Relaxed structures: P63mc ZnO(11-20) on Pna21 MgGeN2(010)

1 cell of ZnO(11-20) on 1 of MgGeN2(010), with [0001] along [001]; the film is strained by −0.8% and −1.9% in the plane and +1.6% along its normal. The learned potential PET-MAD placed the film on the substrate, for up to three pairs of terminations. DFT then relaxed up to 6 Å on each side of the interface, with the rest of the substrate held and the rest of the film rigid, and the same atoms of each slab alone.

The interface (12 Ge, 12 Mg, 24 N, 28 O and 28 Zn atoms), relaxed in r2SCAN+rVV10:
104
Lattice="5.1618 0 0 0 5.4905 0 0 0 56" pbc="T T F"
N 3.082 2.248 7.404
Mg 5.083 2.253 7.564
N 0.708 0.36 7.68
Ge 2.46 0.684 7.841
Mg 2.57 3.246 9.133
N 3.285 5.142 9.084
Ge 5.141 5.087 9.19
N 0.475 3.3 9.298
N 0.487 0.559 10.716
Ge 5.115 2.349 10.828
Mg 2.586 0.473 10.886
N 3.26 2.425 10.947
N 0.681 3.075 12.364
Ge 2.541 3.15 12.487
Mg 0 5.024 12.47
N 3.069 4.941 12.603
N 3.069 2.195 14.009
Ge 2.541 0.405 14.124
Mg 0 2.278 14.142
N 0.681 0.33 14.247
N 3.262 5.161 15.661
Mg 2.58 3.212 15.766
Ge 5.122 5.086 15.784
N 0.488 3.295 15.899
N 0.488 0.55 17.305
Mg 2.58 0.467 17.438
Ge 5.122 2.34 17.421
N 3.262 2.415 17.544
N 0.681 3.075 18.958
Ge 2.541 3.15 19.08
Mg 0 5.024 19.063
N 3.069 4.941 19.196
N 3.069 2.195 20.602
Ge 2.541 0.405 20.717
Mg 0 2.278 20.735
N 0.684 0.33 20.842
N 3.265 5.152 22.242
Mg 2.585 3.205 22.361
Ge 5.119 5.092 22.376
N 0.489 3.302 22.506
N 0.493 0.562 23.886
Mg 2.573 0.456 24.018
Ge 5.119 2.336 24.009
N 3.265 2.377 24.15
N 0.686 3.094 25.551
Ge 2.54 3.236 25.601
N 3.098 4.933 25.691
Mg 5.137 5.064 25.658
Zn 2.483 0.405 27.242
Zn 5.11 2.325 27.219
O 3.059 2.366 27.177
O 0.501 0.461 27.327
O 0.483 3.197 28.892
Zn 2.452 3.238 28.892
O 3.067 5.091 28.948
Zn 5.033 5.072 28.928
O 3.065 2.344 30.52
Zn 5.035 2.321 30.533
O 0.483 0.463 30.569
Zn 2.446 0.481 30.564
O 0.486 3.201 32.178
Zn 2.454 3.214 32.173
O 3.065 5.076 32.194
Zn 5.031 5.062 32.191
O 0.484 0.465 33.819
Zn 2.453 0.473 33.82
O 3.064 2.337 33.821
Zn 5.033 2.329 33.82
O 0.484 3.21 35.462
Zn 2.453 3.218 35.463
O 3.064 5.082 35.463
Zn 5.033 5.074 35.462
O 0.484 0.465 37.105
Zn 2.453 0.473 37.105
O 3.064 2.337 37.105
Zn 5.033 2.329 37.105
O 0.484 3.21 38.747
Zn 2.453 3.218 38.748
O 3.064 5.082 38.748
Zn 5.033 5.074 38.748
O 0.484 0.465 40.389
Zn 2.453 0.473 40.39
O 3.064 2.337 40.391
Zn 5.033 2.329 40.39
O 0.484 3.21 42.032
Zn 2.453 3.218 42.033
O 3.064 5.082 42.033
Zn 5.033 5.074 42.032
O 0.484 0.465 43.675
Zn 2.453 0.473 43.675
O 3.064 2.337 43.675
Zn 5.033 2.329 43.675
O 0.474 3.194 45.324
Zn 2.443 3.237 45.292
O 3.055 5.102 45.325
Zn 5.024 5.057 45.293
O 0.489 0.439 46.944
O 3.07 2.369 46.945
Zn 2.452 0.52 46.994
Zn 5.033 2.288 46.995
Zn 2.309 3.448 48.362
Zn 4.888 4.854 48.364
O 0.489 3.164 48.606
O 3.069 5.14 48.607

The strained slab of P63mc ZnO(11-20) alone (28 O and 28 Zn atoms), relaxed in r2SCAN+rVV10:
56
Lattice="5.1618 0 0 0 5.4905 0 0 0 34.56" pbc="T T F"
O 0.514 0.416 6.603
O 3.093 2.392 6.601
Zn 2.333 0.7 6.848
Zn 4.912 2.105 6.845
Zn 2.476 3.262 8.214
Zn 5.056 5.03 8.212
O 0.512 3.182 8.266
O 3.094 5.112 8.265
O 0.498 0.445 9.883
Zn 2.467 0.489 9.919
Zn 5.048 2.308 9.918
O 3.079 2.354 9.882
O 0.504 3.205 11.539
Zn 2.474 3.216 11.531
O 3.086 5.08 11.538
Zn 5.055 5.067 11.529
O 0.5 0.46 13.171
Zn 2.47 0.468 13.171
O 3.081 2.333 13.172
Zn 5.05 2.324 13.171
O 0.5 3.205 14.813
Zn 2.47 3.214 14.814
O 3.081 5.078 14.814
Zn 5.05 5.069 14.814
O 0.5 0.46 16.456
Zn 2.47 0.468 16.456
O 3.081 2.333 16.457
Zn 5.05 2.324 16.456
O 0.5 3.205 18.098
Zn 2.47 3.214 18.099
O 3.081 5.078 18.099
Zn 5.05 5.069 18.099
O 0.5 0.46 19.741
Zn 2.47 0.468 19.741
O 3.081 2.333 19.742
Zn 5.05 2.324 19.741
O 0.5 3.205 21.383
Zn 2.47 3.214 21.384
O 3.081 5.078 21.384
Zn 5.05 5.069 21.384
O 0.5 0.46 23.026
Zn 2.47 0.468 23.026
O 3.081 2.333 23.027
Zn 5.05 2.324 23.026
Zn 2.459 3.233 24.643
Zn 5.04 5.052 24.644
O 0.491 3.189 24.675
O 3.071 5.097 24.677
O 0.505 0.435 26.295
Zn 2.468 0.515 26.345
Zn 5.049 2.283 26.347
O 3.087 2.365 26.297
Zn 2.326 3.444 27.713
Zn 4.904 4.849 27.716
O 0.506 3.159 27.957
O 3.086 5.136 27.959

The interface (12 Ge, 12 Mg, 24 N, 28 O and 28 Zn atoms), relaxed in r2SCAN+rVV10:
104
Lattice="5.1618 0 0 0 5.4905 0 0 0 56" pbc="T T F"
N 0.663 3.072 7.405
Mg 5.101 4.936 7.555
N 3.093 4.948 7.689
Ge 2.328 3.316 7.823
N 3.085 2.194 9.06
Ge 2.533 0.418 9.174
Mg 5.147 2.266 9.154
N 0.681 0.328 9.293
N 3.261 5.176 10.714
Ge 5.119 5.089 10.839
Mg 2.581 3.223 10.855
N 0.478 3.295 10.949
N 0.488 0.55 12.358
Mg 2.58 0.467 12.492
Ge 5.122 2.34 12.474
N 3.262 2.415 12.597
N 0.681 3.075 14.011
Ge 2.541 3.15 14.134
Mg 0 5.024 14.116
N 3.069 4.941 14.249
N 3.069 2.195 15.655
Ge 2.541 0.405 15.771
Mg 0 2.278 15.788
N 0.681 0.33 15.893
N 3.262 5.161 17.308
Mg 2.58 3.212 17.413
Ge 5.122 5.086 17.43
N 0.488 3.295 17.546
N 0.488 0.55 18.952
Mg 2.58 0.467 19.085
Ge 5.122 2.34 19.067
N 3.262 2.415 19.19
N 0.681 3.075 20.604
Ge 2.541 3.15 20.727
Mg 0 5.024 20.709
N 3.066 4.938 20.843
N 3.071 2.188 22.235
Ge 2.547 0.401 22.363
Mg 5.161 2.28 22.381
N 0.686 0.329 22.501
N 3.266 5.134 23.885
Mg 2.574 3.195 23.994
Ge 5.113 5.073 24.02
N 0.507 3.299 24.161
N 0.497 0.545 25.554
Ge 5.028 2.314 25.6
Mg 2.567 0.455 25.664
N 3.243 2.34 25.679
O 0.5 3.111 27.168
Zn 5.064 5.082 27.205
Zn 2.544 3.167 27.254
O 3.091 5.045 27.329
O 0.497 0.417 28.885
Zn 2.473 0.453 28.924
Zn 5.034 2.278 28.897
O 3.075 2.319 28.954
O 0.491 3.184 30.517
Zn 5.041 5.051 30.536
Zn 2.461 3.215 30.562
O 3.078 5.07 30.571
O 0.492 0.451 32.175
Zn 2.46 0.471 32.189
O 3.08 2.328 32.195
Zn 5.046 2.317 32.174
O 0.494 3.202 33.819
Zn 2.463 3.211 33.82
O 3.075 5.075 33.82
Zn 5.044 5.066 33.82
O 0.494 0.457 35.462
Zn 2.463 0.465 35.462
O 3.075 2.33 35.463
Zn 5.044 2.321 35.462
O 0.494 3.202 37.104
Zn 2.463 3.211 37.105
O 3.075 5.075 37.105
Zn 5.044 5.066 37.105
O 0.494 0.457 38.747
Zn 2.463 0.465 38.748
O 3.075 2.33 38.748
Zn 5.044 2.321 38.747
O 0.494 3.202 40.389
Zn 2.463 3.211 40.39
O 3.075 5.075 40.39
Zn 5.044 5.066 40.39
O 0.494 0.457 42.032
Zn 2.463 0.465 42.033
O 3.075 2.33 42.033
Zn 5.044 2.321 42.032
O 0.494 3.202 43.674
Zn 2.463 3.211 43.675
O 3.075 5.075 43.675
Zn 5.044 5.066 43.675
O 0.484 0.441 45.324
Zn 2.453 0.484 45.291
O 3.065 2.349 45.325
Zn 5.034 2.304 45.292
O 0.499 3.177 46.944
O 3.08 5.107 46.945
Zn 2.462 3.258 46.994
Zn 5.043 5.026 46.995
Zn 2.319 0.695 48.362
Zn 4.898 2.101 48.364
O 0.5 0.411 48.605
O 3.079 2.388 48.607
